Relaxed structures: P63/mmc ScAl3C3(0001) on P63/mmc InGaO3(10-10)

4 cells of ScAl3C3(0001) on 1 of InGaO3(10-10), with [2-1-10] along [1-210]; the film is strained by +3.9% and −0.6% in the plane and −0.5% along its normal. The learned potential PET-MAD placed the film on the substrate, for up to three pairs of terminations. DFT then relaxed up to 6 Å on each side of the interface, with the rest of the substrate held and the rest of the film rigid, and the same atoms of each slab alone.

The interface (36 Al, 36 C, 14 Ga, 14 In, 42 O and 12 Sc atoms), relaxed in r2SCAN+rVV10:
154
Lattice="3.3215 0 0 0 12.0271 0 0 0 57.6" pbc="T T F"
O 1.665 1.183 6.521
O 1.665 4.82 6.513
Ga 1.663 3.003 6.864
In 0.003 0.187 7.559
In 0.003 5.812 7.557
O 3.321 9.025 7.652
O 0.002 3.008 7.751
O 1.663 6.902 8.383
Ga 1.66 9.018 8.406
O 1.664 11.135 8.39
O 0.002 1.067 9.561
Ga 0 3.006 9.639
O 0.001 4.945 9.561
In 1.662 6.059 10.43
O 1.66 9.018 10.376
In 1.662 11.98 10.432
O 1.661 3.007 10.495
O 0.001 7.069 11.392
Ga 0 9.019 11.359
O 0.001 10.968 11.393
O 1.661 1.052 12.359
Ga 1.661 3.007 12.359
O 1.661 4.962 12.359
In 0 0 13.318
O 0 3.007 13.318
In 0 6.014 13.318
O 0 9.02 13.318
O 1.661 7.065 14.277
Ga 1.661 9.02 14.277
O 1.661 10.976 14.277
O 0 1.052 15.236
Ga 0 3.007 15.236
O 0 4.962 15.236
In 1.661 0 16.195
O 1.661 3.007 16.195
In 1.661 6.014 16.195
O 1.661 9.02 16.195
O 0 7.065 17.154
Ga 0 9.02 17.154
O 0 10.976 17.154
O 1.661 1.052 18.112
Ga 1.661 3.007 18.112
O 1.661 4.962 18.112
In 0 0 19.071
O 0 3.007 19.071
In 0 6.014 19.071
O 0 9.02 19.071
O 1.661 7.065 20.03
Ga 1.661 9.02 20.03
O 1.661 10.976 20.03
Ga 0 2.943 21.005
O 0 4.937 20.979
O 0 0.955 21.077
In 1.661 6.081 21.858
O 1.664 9.041 21.904
O 1.661 2.813 21.97
In 1.662 11.972 22.094
Ga 0.004 9.058 22.822
O 0.002 7.173 22.947
O 3.321 10.898 23.107
O 1.658 4.901 23.538
Ga 1.658 2.87 23.884
O 1.668 0.923 24.18
In 3.316 5.688 24.597
O 3.318 3.139 24.784
In 0.026 11.949 25.323
O 1.623 10.058 25.43
O 3.294 7.34 25.866
O 1.643 5.075 26.051
Sc 3.286 9.296 26.465
Sc 3.305 3.739 26.846
Ga 1.645 6.705 27.097
C 3.301 11.62 27.735
C 1.642 2.757 28.101
C 1.64 8.589 28.136
C 3.303 5.716 28.364
Al 1.639 10.748 28.495
Al 3.302 1.513 28.551
Al 1.642 4.69 28.895
Al 3.303 7.698 28.899
Al 1.642 2.63 30.576
C 3.302 1.6 30.68
Al 3.303 5.684 30.724
C 1.641 10.684 30.654
C 1.642 4.618 30.823
C 3.302 7.682 30.828
Al 1.641 8.722 30.754
Al 3.302 11.694 30.819
Al 3.302 1.647 32.761
Al 1.641 4.654 32.761
Al 3.302 7.661 32.761
Al 1.641 10.668 32.761
C 1.642 2.662 33.459
C 3.303 5.668 33.459
C 1.642 8.675 33.459
C 3.303 11.682 33.459
Sc 1.641 0.624 34.913
Sc 3.301 3.631 34.913
Sc 1.641 6.638 34.913
Sc 3.301 9.645 34.913
C 3.303 1.599 36.37
C 1.642 4.605 36.37
C 3.303 7.612 36.37
C 1.642 10.619 36.37
Al 1.643 2.611 37.063
Al 3.303 5.617 37.063
Al 1.643 8.624 37.063
Al 3.303 11.631 37.063
Al 3.301 1.583 39.059
C 1.641 2.62 39.062
Al 1.641 4.59 39.059
C 3.301 5.627 39.062
Al 3.301 7.597 39.059
C 1.641 8.634 39.062
Al 1.641 10.604 39.059
C 3.301 11.641 39.062
Al 1.641 2.611 41.062
Al 3.302 5.618 41.062
Al 1.641 8.625 41.062
Al 3.302 11.632 41.062
C 3.301 1.597 41.758
C 1.64 4.604 41.758
C 3.301 7.611 41.758
C 1.64 10.618 41.758
Sc 1.641 0.626 43.213
Sc 3.302 3.633 43.213
Sc 1.641 6.64 43.213
Sc 3.302 9.647 43.213
C 1.64 2.66 44.67
C 3.301 5.667 44.67
C 1.64 8.673 44.67
C 3.301 11.68 44.67
Al 3.301 1.648 45.365
Al 1.64 4.655 45.365
Al 3.301 7.662 45.365
Al 1.64 10.668 45.365
C 3.299 1.633 47.321
Al 1.639 2.679 47.328
C 3.299 7.646 47.321
Al 1.639 8.693 47.328
C 1.638 4.642 47.423
C 1.638 10.656 47.423
Al 3.299 5.673 47.455
Al 3.299 11.687 47.455
Al 3.298 1.786 49.268
Al 3.298 7.8 49.268
Al 1.638 4.511 49.523
Al 1.638 10.524 49.523
C 1.638 2.547 49.949
C 1.638 8.561 49.949
C 3.299 5.782 50.076
C 3.299 11.795 50.076
Sc 1.636 0.775 51.127
Sc 1.636 6.788 51.127

The strained slab of P63/mmc ScAl3C3(0001) alone (36 Al, 36 C and 12 Sc atoms), relaxed in r2SCAN+rVV10:
84
Lattice="3.3215 0 0 0 12.0271 0 0 0 38.4" pbc="T T F"
Sc 3.304 3.736 7.137
Sc 3.304 9.75 7.137
C 1.643 2.733 8.143
C 1.643 8.747 8.143
C 3.304 5.549 8.273
C 3.304 11.563 8.273
Al 3.304 1.479 8.745
Al 3.304 7.493 8.745
Al 1.643 4.784 8.973
Al 1.643 10.797 8.973
C 3.304 1.618 10.838
Al 1.643 2.654 10.83
C 3.304 7.631 10.838
Al 1.643 8.668 10.83
C 1.643 4.624 10.936
Al 3.304 5.664 10.939
C 1.643 10.638 10.936
Al 3.304 11.678 10.939
Al 3.304 1.63 12.894
Al 1.644 4.636 12.894
Al 3.304 7.643 12.894
Al 1.644 10.65 12.894
C 1.644 2.644 13.591
C 3.305 5.651 13.591
C 1.644 8.658 13.591
C 3.305 11.664 13.591
Sc 1.643 0.607 15.046
Sc 3.304 3.614 15.046
Sc 1.643 6.62 15.046
Sc 3.304 9.627 15.046
C 3.305 1.581 16.503
C 1.644 4.588 16.503
C 3.305 7.595 16.503
C 1.644 10.601 16.503
Al 1.645 2.593 17.196
Al 3.306 5.6 17.196
Al 1.645 8.607 17.196
Al 3.306 11.613 17.196
Al 3.304 1.566 19.192
C 1.643 2.603 19.195
Al 1.643 4.572 19.192
C 3.304 5.609 19.195
Al 3.304 7.579 19.192
C 1.643 8.616 19.195
Al 1.643 10.586 19.192
C 3.304 11.623 19.195
Al 1.644 2.594 21.194
Al 3.304 5.601 21.194
Al 1.644 8.607 21.194
Al 3.304 11.614 21.194
C 3.304 1.58 21.89
C 1.643 4.587 21.89
C 3.304 7.593 21.89
C 1.643 10.6 21.89
Sc 1.643 0.609 23.345
Sc 3.304 3.616 23.345
Sc 1.643 6.622 23.345
Sc 3.304 9.629 23.345
C 1.643 2.642 24.803
C 3.303 5.649 24.803
C 1.643 8.656 24.803
C 3.303 11.662 24.803
Al 3.303 1.63 25.497
Al 1.642 4.637 25.497
Al 3.303 7.644 25.497
Al 1.642 10.651 25.497
C 3.301 1.615 27.454
Al 1.641 2.662 27.461
C 3.301 7.629 27.454
Al 1.641 8.675 27.461
C 1.641 4.625 27.556
Al 3.302 5.655 27.587
C 1.641 10.639 27.556
Al 3.302 11.669 27.587
Al 3.301 1.769 29.401
Al 3.301 7.783 29.401
Al 1.64 4.493 29.656
Al 1.64 10.507 29.656
C 1.64 2.53 30.081
C 1.64 8.543 30.081
C 3.301 5.764 30.209
C 3.301 11.778 30.209
Sc 1.639 0.757 31.259
Sc 1.639 6.771 31.259
